Relaxed structures from a DFT study of the reaction Ge2H6(g) → Ge2H5* + H* (dissociative adsorption) at neighbouring atoms of two dimers in one row (bare Ge and bare Ge) on clean Ge(001)-2×1

They can include metastable forms and reference structures, such as a clean host or a free molecule. Learned potentials proposed many of the starting structures, and made any amorphous part.

A slab (Ge114H38), relaxed in r2SCAN+rVV10 with the first 64 atoms held:
152
Lattice="16.001 0 0 0 16.001 0 0 0 27.5" pbc="T T F"
H 2 0.829 6
H 6 0.829 6
H 10.001 0.829 6
H 14.001 0.829 6
H 2 3.171 6
H 6 3.171 6
H 10.001 3.171 6
H 14.001 3.171 6
H 2 4.829 6
H 6 4.829 6
H 10.001 4.829 6
H 14.001 4.829 6
H 2 7.171 6
H 6 7.171 6
H 10.001 7.171 6
H 14.001 7.171 6
H 2 8.83 6
H 6 8.83 6
H 10.001 8.83 6
H 14.001 8.83 6
H 2 11.172 6
H 6 11.172 6
H 10.001 11.172 6
H 14.001 11.172 6
H 2 12.83 6
H 6 12.83 6
H 10.001 12.83 6
H 14.001 12.83 6
H 2 15.172 6
H 6 15.172 6
H 10.001 15.172 6
H 14.001 15.172 6
Ge 2 2 7
Ge 6 2 7
Ge 10.001 2 7
Ge 14.001 2 7
Ge 2 6 7
Ge 6 6 7
Ge 10.001 6 7
Ge 14.001 6 7
Ge 2 10.001 7
Ge 6 10.001 7
Ge 10.001 10.001 7
Ge 14.001 10.001 7
Ge 2 14.001 7
Ge 6 14.001 7
Ge 10.001 14.001 7
Ge 14.001 14.001 7
Ge 0 2 8.414
Ge 4 2 8.414
Ge 8.001 2 8.414
Ge 12.001 2 8.414
Ge 0 6 8.414
Ge 4 6 8.414
Ge 8.001 6 8.414
Ge 12.001 6 8.414
Ge 0 10.001 8.414
Ge 4 10.001 8.414
Ge 8.001 10.001 8.414
Ge 12.001 10.001 8.414
Ge 0 14.001 8.414
Ge 4 14.001 8.414
Ge 8.001 14.001 8.414
Ge 12.001 14.001 8.414
Ge 4.061 -0.001 9.826
Ge 7.985 0 9.826
Ge 12.065 0 9.824
Ge 15.987 0.003 9.821
Ge 4.011 4 9.825
Ge 7.934 4.001 9.824
Ge 12.014 4 9.826
Ge 15.938 4 9.824
Ge 4.061 8.001 9.825
Ge 7.986 8.001 9.825
Ge 12.068 7.999 9.822
Ge 15.989 7.998 9.822
Ge 4.012 12 9.824
Ge 7.937 12.001 9.823
Ge 12.018 12.002 9.822
Ge 15.941 12.001 9.822
Ge 2.025 0.003 11.143
Ge 10.033 -0.001 11.144
Ge 1.968 4 11.148
Ge 9.966 4 11.144
Ge 2.028 8.001 11.146
Ge 10.036 8 11.14
Ge 1.969 11.999 11.144
Ge 9.971 12.003 11.137
Ge 14.034 0 11.327
Ge 5.967 4 11.332
Ge 13.971 3.999 11.33
Ge 6.03 8.002 11.332
Ge 14.035 7.998 11.326
Ge 5.97 12 11.329
Ge 13.975 12.001 11.326
Ge 6.029 15.997 11.333
Ge 2.001 2 12.538
Ge 10.001 1.999 12.535
Ge 2 6 12.535
Ge 10.002 6.002 12.533
Ge 2.011 9.997 12.53
Ge 10.013 10.003 12.523
Ge 2.005 14.006 12.52
Ge 10.004 13.999 12.533
Ge 5.998 1.998 12.792
Ge 14.007 1.999 12.791
Ge 5.998 6.001 12.793
Ge 14.005 5.999 12.79
Ge 6.001 10.002 12.793
Ge 14.018 9.999 12.782
Ge 5.998 13.996 12.796
Ge 14.017 14.002 12.786
Ge 3.915 1.867 14.136
Ge 11.918 1.872 14.126
Ge 0.091 2.126 14.135
Ge 8.086 2.128 14.129
Ge 0.089 5.868 14.131
Ge 8.087 5.871 14.129
Ge 3.912 6.13 14.133
Ge 11.917 6.13 14.126
Ge 3.901 9.875 14.111
Ge 11.93 9.865 14.115
Ge 0.098 10.14 14.126
Ge 8.102 10.13 14.11
Ge 0.101 13.859 14.125
Ge 8.091 13.87 14.129
Ge 3.89 14.127 14.099
Ge 11.927 14.137 14.118
Ge 8.99 0 14.915
Ge 3.013 3.999 14.921
Ge 11.017 4.001 14.913
Ge 0.984 8.004 14.901
Ge 8.992 8 14.91
Ge 11.048 12 14.897
Ge 0.994 15.993 14.907
Ge 3.059 12.002 15.024
Ge 11.382 0 15.738
Ge 0.622 3.999 15.745
Ge 8.626 3.999 15.74
Ge 3.365 8.012 15.727
Ge 11.384 8.004 15.737
Ge 8.666 11.993 15.718
Ge 3.38 15.982 15.732
Ge 0.597 11.998 15.773
H 6.398 9.367 16.641
H 5.858 13.138 16.671
H 3.702 11.928 16.817
Ge 5.082 12.193 17.576
Ge 6.099 10.049 17.969
H 7.391 10.274 18.743
H 5.134 9.204 18.789
H 4.63 12.916 18.842

A slab (Ge114H38), relaxed in r2SCAN+rVV10 with the first 64 atoms held:
152
Lattice="16.001 0 0 0 16.001 0 0 0 27.5" pbc="T T F"
H 2 0.829 6
H 6 0.829 6
H 10.001 0.829 6
H 14.001 0.829 6
H 2 3.171 6
H 6 3.171 6
H 10.001 3.171 6
H 14.001 3.171 6
H 2 4.829 6
H 6 4.829 6
H 10.001 4.829 6
H 14.001 4.829 6
H 2 7.171 6
H 6 7.171 6
H 10.001 7.171 6
H 14.001 7.171 6
H 2 8.83 6
H 6 8.83 6
H 10.001 8.83 6
H 14.001 8.83 6
H 2 11.172 6
H 6 11.172 6
H 10.001 11.172 6
H 14.001 11.172 6
H 2 12.83 6
H 6 12.83 6
H 10.001 12.83 6
H 14.001 12.83 6
H 2 15.172 6
H 6 15.172 6
H 10.001 15.172 6
H 14.001 15.172 6
Ge 2 2 7
Ge 6 2 7
Ge 10.001 2 7
Ge 14.001 2 7
Ge 2 6 7
Ge 6 6 7
Ge 10.001 6 7
Ge 14.001 6 7
Ge 2 10.001 7
Ge 6 10.001 7
Ge 10.001 10.001 7
Ge 14.001 10.001 7
Ge 2 14.001 7
Ge 6 14.001 7
Ge 10.001 14.001 7
Ge 14.001 14.001 7
Ge 0 2 8.414
Ge 4 2 8.414
Ge 8.001 2 8.414
Ge 12.001 2 8.414
Ge 0 6 8.414
Ge 4 6 8.414
Ge 8.001 6 8.414
Ge 12.001 6 8.414
Ge 0 10.001 8.414
Ge 4 10.001 8.414
Ge 8.001 10.001 8.414
Ge 12.001 10.001 8.414
Ge 0 14.001 8.414
Ge 4 14.001 8.414
Ge 8.001 14.001 8.414
Ge 12.001 14.001 8.414
Ge 4.066 0 9.825
Ge 7.989 0 9.825
Ge 12.063 0 9.824
Ge 15.988 0 9.826
Ge 4.014 4 9.825
Ge 7.939 4.001 9.825
Ge 12.013 3.998 9.822
Ge 15.935 4 9.822
Ge 4.064 8 9.823
Ge 7.988 8.001 9.824
Ge 12.061 8 9.822
Ge 15.985 8.002 9.823
Ge 4.015 12 9.826
Ge 7.94 12 9.825
Ge 12.016 12.003 9.821
Ge 15.937 12.001 9.824
Ge 2.035 0.002 11.145
Ge 10.033 0.001 11.148
Ge 1.966 3.999 11.141
Ge 9.973 3.999 11.145
Ge 2.03 8.005 11.139
Ge 10.032 8.001 11.144
Ge 1.968 12.001 11.144
Ge 9.976 12.003 11.142
Ge 6.033 0 11.332
Ge 14.03 -0.002 11.33
Ge 5.971 4.002 11.331
Ge 13.967 3.998 11.326
Ge 6.03 8 11.328
Ge 14.028 8.001 11.326
Ge 5.972 11.999 11.332
Ge 13.969 12.001 11.327
Ge 1.999 2.002 12.536
Ge 10.001 2 12.539
Ge 1.989 6.004 12.523
Ge 9.992 5.996 12.526
Ge 1.996 10.001 12.536
Ge 9.997 10.007 12.523
Ge 1.999 14.002 12.533
Ge 10 14.001 12.536
Ge 6.002 2.002 12.793
Ge 13.998 1.999 12.789
Ge 5.999 6.002 12.794
Ge 13.986 5.999 12.783
Ge 6.003 9.997 12.793
Ge 13.987 10.001 12.785
Ge 6.002 14 12.794
Ge 13.996 13.999 12.792
Ge 3.916 1.872 14.131
Ge 11.915 1.869 14.133
Ge 0.083 2.126 14.128
Ge 8.087 2.128 14.136
Ge 0.073 5.862 14.116
Ge 8.101 5.873 14.106
Ge 3.899 6.131 14.112
Ge 11.903 6.14 14.123
Ge 3.912 9.872 14.13
Ge 11.903 9.86 14.126
Ge 0.074 10.133 14.12
Ge 8.108 10.126 14.098
Ge 0.084 13.87 14.127
Ge 8.088 13.866 14.134
Ge 3.913 14.131 14.128
Ge 11.909 14.126 14.133
Ge 3.01 4.001 14.913
Ge 11.018 4.004 14.9
Ge 0.956 7.995 14.899
Ge 3.011 12.002 14.916
Ge 11.007 11.992 14.907
Ge 0.984 15.999 14.915
Ge 8.988 15.997 14.922
Ge 8.944 8 15.016
Ge 3.376 0 15.741
Ge 0.618 4 15.738
Ge 8.636 4.014 15.725
Ge 3.339 7.994 15.72
Ge 0.619 11.997 15.739
Ge 8.621 11.981 15.731
Ge 11.38 15.999 15.745
Ge 11.402 7.999 15.77
H 5.641 5.33 16.639
H 6.154 9.121 16.671
H 8.315 7.909 16.804
Ge 6.937 8.172 17.566
Ge 5.917 6.029 17.963
H 4.612 6.267 18.712
H 6.868 5.197 18.812
H 7.401 8.889 18.83

A slab (Ge114H38), relaxed in r2SCAN+rVV10 with the first 64 atoms held:
152
Lattice="16.001 0 0 0 16.001 0 0 0 27.5" pbc="T T F"
H 2 0.829 6
H 6 0.829 6
H 10.001 0.829 6
H 14.001 0.829 6
H 2 3.171 6
H 6 3.171 6
H 10.001 3.171 6
H 14.001 3.171 6
H 2 4.829 6
H 6 4.829 6
H 10.001 4.829 6
H 14.001 4.829 6
H 2 7.171 6
H 6 7.171 6
H 10.001 7.171 6
H 14.001 7.171 6
H 2 8.83 6
H 6 8.83 6
H 10.001 8.83 6
H 14.001 8.83 6
H 2 11.172 6
H 6 11.172 6
H 10.001 11.172 6
H 14.001 11.172 6
H 2 12.83 6
H 6 12.83 6
H 10.001 12.83 6
H 14.001 12.83 6
H 2 15.172 6
H 6 15.172 6
H 10.001 15.172 6
H 14.001 15.172 6
Ge 2 2 7
Ge 6 2 7
Ge 10.001 2 7
Ge 14.001 2 7
Ge 2 6 7
Ge 6 6 7
Ge 10.001 6 7
Ge 14.001 6 7
Ge 2 10.001 7
Ge 6 10.001 7
Ge 10.001 10.001 7
Ge 14.001 10.001 7
Ge 2 14.001 7
Ge 6 14.001 7
Ge 10.001 14.001 7
Ge 14.001 14.001 7
Ge 0 2 8.414
Ge 4 2 8.414
Ge 8.001 2 8.414
Ge 12.001 2 8.414
Ge 0 6 8.414
Ge 4 6 8.414
Ge 8.001 6 8.414
Ge 12.001 6 8.414
Ge 0 10.001 8.414
Ge 4 10.001 8.414
Ge 8.001 10.001 8.414
Ge 12.001 10.001 8.414
Ge 0 14.001 8.414
Ge 4 14.001 8.414
Ge 8.001 14.001 8.414
Ge 12.001 14.001 8.414
Ge 4.062 0 9.823
Ge 7.988 0.001 9.824
Ge 12.063 0 9.824
Ge 15.986 0 9.825
Ge 4.012 4 9.825
Ge 7.94 4.001 9.825
Ge 12.015 3.998 9.823
Ge 15.936 4 9.824
Ge 4.063 8 9.824
Ge 7.989 8.001 9.824
Ge 12.062 8 9.823
Ge 15.986 8.001 9.826
Ge 4.014 12 9.825
Ge 7.942 12.001 9.826
Ge 12.018 12.002 9.821
Ge 15.937 12 9.825
Ge 2.031 0.001 11.144
Ge 10.032 0.002 11.146
Ge 1.967 4 11.145
Ge 9.974 3.999 11.144
Ge 2.032 8.002 11.145
Ge 10.033 8.003 11.145
Ge 1.968 11.999 11.146
Ge 9.978 12.003 11.143
Ge 6.03 0.002 11.328
Ge 14.029 -0.001 11.331
Ge 5.97 4 11.328
Ge 13.969 4.001 11.33
Ge 6.03 8.001 11.327
Ge 14.028 8.001 11.33
Ge 5.971 11.999 11.329
Ge 13.969 11.999 11.331
Ge 1.998 2 12.535
Ge 9.999 2 12.538
Ge 1.996 6.002 12.533
Ge 9.995 5.998 12.525
Ge 2 9.999 12.539
Ge 9.998 10.009 12.527
Ge 1.999 14.001 12.531
Ge 10.003 14.003 12.531
Ge 5.999 2.001 12.79
Ge 13.996 2 12.791
Ge 5.998 6.001 12.789
Ge 13.99 6.001 12.791
Ge 6.002 9.999 12.79
Ge 13.989 9.999 12.794
Ge 5.996 14.002 12.787
Ge 13.997 14 12.793
Ge 3.912 1.872 14.128
Ge 11.911 1.872 14.134
Ge 0.083 2.126 14.129
Ge 8.084 2.132 14.132
Ge 0.081 5.87 14.126
Ge 8.098 5.864 14.098
Ge 3.911 6.129 14.127
Ge 11.9 6.135 14.126
Ge 3.918 9.872 14.133
Ge 11.9 9.86 14.136
Ge 0.081 10.127 14.128
Ge 8.105 10.124 14.097
Ge 0.086 13.87 14.127
Ge 8.085 13.878 14.117
Ge 3.91 14.131 14.126
Ge 11.909 14.128 14.131
Ge 8.986 0.003 14.918
Ge 3.011 4 14.914
Ge 11.005 4.004 14.906
Ge 0.979 7.998 14.917
Ge 3.013 12.001 14.914
Ge 11.01 11.995 14.909
Ge 0.984 15.999 14.915
Ge 8.932 7.993 15.01
Ge 3.375 0 15.74
Ge 11.377 -0.001 15.743
Ge 0.621 3.999 15.739
Ge 8.619 4.013 15.729
Ge 3.373 7.998 15.74
Ge 0.624 11.999 15.737
Ge 8.616 12.001 15.709
Ge 11.385 7.991 15.768
H 8.112 7.836 16.724
H 6.38 9.558 17.094
Ge 7.423 8.74 17.842
H 10.315 10.212 17.945
H 6.748 7.697 18.727
Ge 9.176 9.982 18.925
H 8.609 11.307 19.409
H 9.67 9.156 20.108
